Relaxed crystal structures

CrGa (R-3m), relaxed in r2SCAN:
{"group": "R-3m", "cell": {"a": 13.087, "c": 7.856}, "sites": [["Ga", "3a", 0, 0, 0], ["Cr", "3b", 0, 0, 0.5], ["Cr", "18h", 0.0743, 0.9257, 0.2578], ["Cr", "18h", 0.8812, 0.1188, 0.4239], ["Ga", "18h", 0.8837, 0.1163, 0.0769], ["Ga", "18f", 0.3819, 0, 0]]}

CrGa (R-3m), relaxed in PBEsol:
{"group": "R-3m", "cell": {"a": 12.634, "c": 7.564}, "sites": [["Ga", "3a", 0, 0, 0], ["Cr", "3b", 0, 0, 0.5], ["Cr", "18h", 0.0722, 0.9278, 0.2658], ["Cr", "18h", 0.8863, 0.1137, 0.4198], ["Ga", "18h", 0.882, 0.118, 0.074], ["Ga", "18f", 0.385, 0, 0]]}

VGa (P4/mmm), relaxed in r2SCAN:
{"group": "P4/mmm", "cell": {"a": 2.641, "c": 4.012}, "sites": [["V", "1a", 0, 0, 0], ["Ga", "1d", 0.5, 0.5, 0.5]]}

VGa (P4/mmm), no spin, relaxed in r2SCAN:
{"group": "P4/mmm", "cell": {"a": 2.632, "c": 3.961}, "sites": [["V", "1a", 0, 0, 0], ["Ga", "1d", 0.5, 0.5, 0.5]]}

FeGa (Pm-3m), relaxed in PBEsol:
{"group": "Pm-3m", "cell": {"a": 2.854}, "sites": [["Fe", "1a", 0, 0, 0], ["Ga", "1b", 0.5, 0.5, 0.5]]}

TiFe3Ga2 (P-3m1), relaxed in r2SCAN:
{"group": "P-3m1", "cell": {"a": 4.189, "c": 5.191}, "sites": [["Ti", "1a", 0, 0, 0], ["Ga", "2d", "1/3", "2/3", 0.3041], ["Fe", "1b", 0, 0, 0.5], ["Fe", "2d", "1/3", "2/3", 0.8041]]}

ScCo6Ga6 (Immm), relaxed in PBEsol:
{"group": "Immm", "cell": {"a": 7.98, "b": 8.436, "c": 4.931}, "sites": [["Sc", "2a", 0, 0, 0], ["Co", "8k", 0.25, 0.25, 0.25], ["Co", "4f", 0.2596, 0.5, 0], ["Ga", "4e", 0.3355, 0, 0], ["Ga", "4g", 0, 0.3408, 0], ["Ga", "4h", 0, 0.1785, 0.5]]}
